Relaxed structures: P63/mmc Ti2AlN(0001) on Fm-3m YB12(111)

3 cells of Ti2AlN(0001) on 1 of YB12(111), with [01-10] along [10-1]; the film is strained by +2.8% and +2.8% in the plane and −1.4% along its normal. The learned potential PET-MAD placed the film on the substrate, for up to three pairs of terminations. DFT then relaxed up to 6 Å on each side of the interface, with the rest of the substrate held and the rest of the film rigid, and the same atoms of each slab alone.

The interface (6 Al, 36 B, 6 N, 12 Ti and 3 Y atoms), relaxed in r2SCAN+rVV10:
63
Lattice="5.2946 0 0 -2.6473 4.5853 0 0 0 38.4" pbc="T T F"
B 2.647 0.614 7.147
B 1.851 1.995 7.153
B 3.446 1.992 7.15
Y 5.29 0.004 7.662
B -0.866 2.559 8.361
B 0.867 2.565 8.361
B -0.003 4.062 8.357
B 1.747 0.019 9.812
B 3.543 0.019 9.812
B 0.889 1.506 9.812
B 4.4 1.505 9.813
B 1.789 3.057 9.82
B 3.504 3.057 9.816
B 0 2.028 11.267
B -0.892 3.574 11.268
B 0.891 3.574 11.27
Y 2.647 1.528 11.955
B 0 1.033 12.656
B -1.753 4.069 12.656
B 1.753 4.069 12.656
B 1.789 0 14.117
B 3.506 0 14.117
B -0.894 1.549 14.117
B 0.894 1.549 14.117
B -1.753 3.036 14.117
B 1.753 3.036 14.117
B 0.888 0.529 15.57
B 4.393 0.502 15.568
B 2.663 3.551 15.57
Y -0.004 3.059 16.343
B 1.741 1.016 16.965
B 3.543 0.996 16.965
B 2.661 2.567 16.965
B 1.74 0.022 18.477
B 3.55 0.017 18.518
B 0.877 1.5 18.52
B 4.398 1.507 18.471
B 1.785 3.065 18.474
B 3.496 3.075 18.522
Ti -0.007 3.059 20.058
Ti 5.29 0 20.159
Ti 2.643 1.528 20.154
N -0.879 1.542 21.347
N 1.747 3.062 21.343
N -0.881 4.575 21.348
Ti 0.875 1.535 22.434
Ti -1.764 3.062 22.438
Ti 0.878 4.584 22.438
Al 5.292 0.004 24.651
Al 2.644 1.533 24.651
Al -0.003 3.061 24.651
Ti 3.526 0.003 26.835
Ti 0.879 1.531 26.835
Ti 3.526 3.06 26.835
N 1.762 0.003 27.959
N 4.409 1.531 27.959
N 1.762 3.06 27.959
Ti 5.293 0.001 29.104
Ti 2.646 1.529 29.104
Ti -0.001 3.058 29.104
Al 0.891 1.527 31.309
Al -1.756 3.055 31.309
Al 0.891 4.584 31.309

The strained slab of P63/mmc Ti2AlN(0001) alone (6 Al, 6 N and 12 Ti atoms), relaxed in r2SCAN+rVV10:
24
Lattice="5.2946 0 0 -2.6473 4.5853 0 0 0 25.6" pbc="T T F"
Ti 2.644 1.525 7.231
Ti -0.003 3.053 7.231
Ti 2.644 4.582 7.231
N 4.408 1.524 8.323
N 1.761 3.052 8.323
N -0.886 4.58 8.323
Ti 0.878 1.523 9.464
Ti 3.526 3.052 9.464
Ti 0.878 4.58 9.464
Al 2.645 1.527 11.683
Al -0.002 3.055 11.683
Al 2.645 4.584 11.683
Ti 0.879 1.525 13.868
Ti 3.526 3.054 13.868
Ti 0.879 4.582 13.868
N 4.41 1.525 14.991
N 1.762 3.054 14.991
N -0.885 4.582 14.991
Ti 2.647 1.523 16.136
Ti -0.001 3.051 16.136
Ti 2.647 4.58 16.136
Al 0.891 1.521 18.341
Al -1.756 3.049 18.341
Al 0.891 4.578 18.341
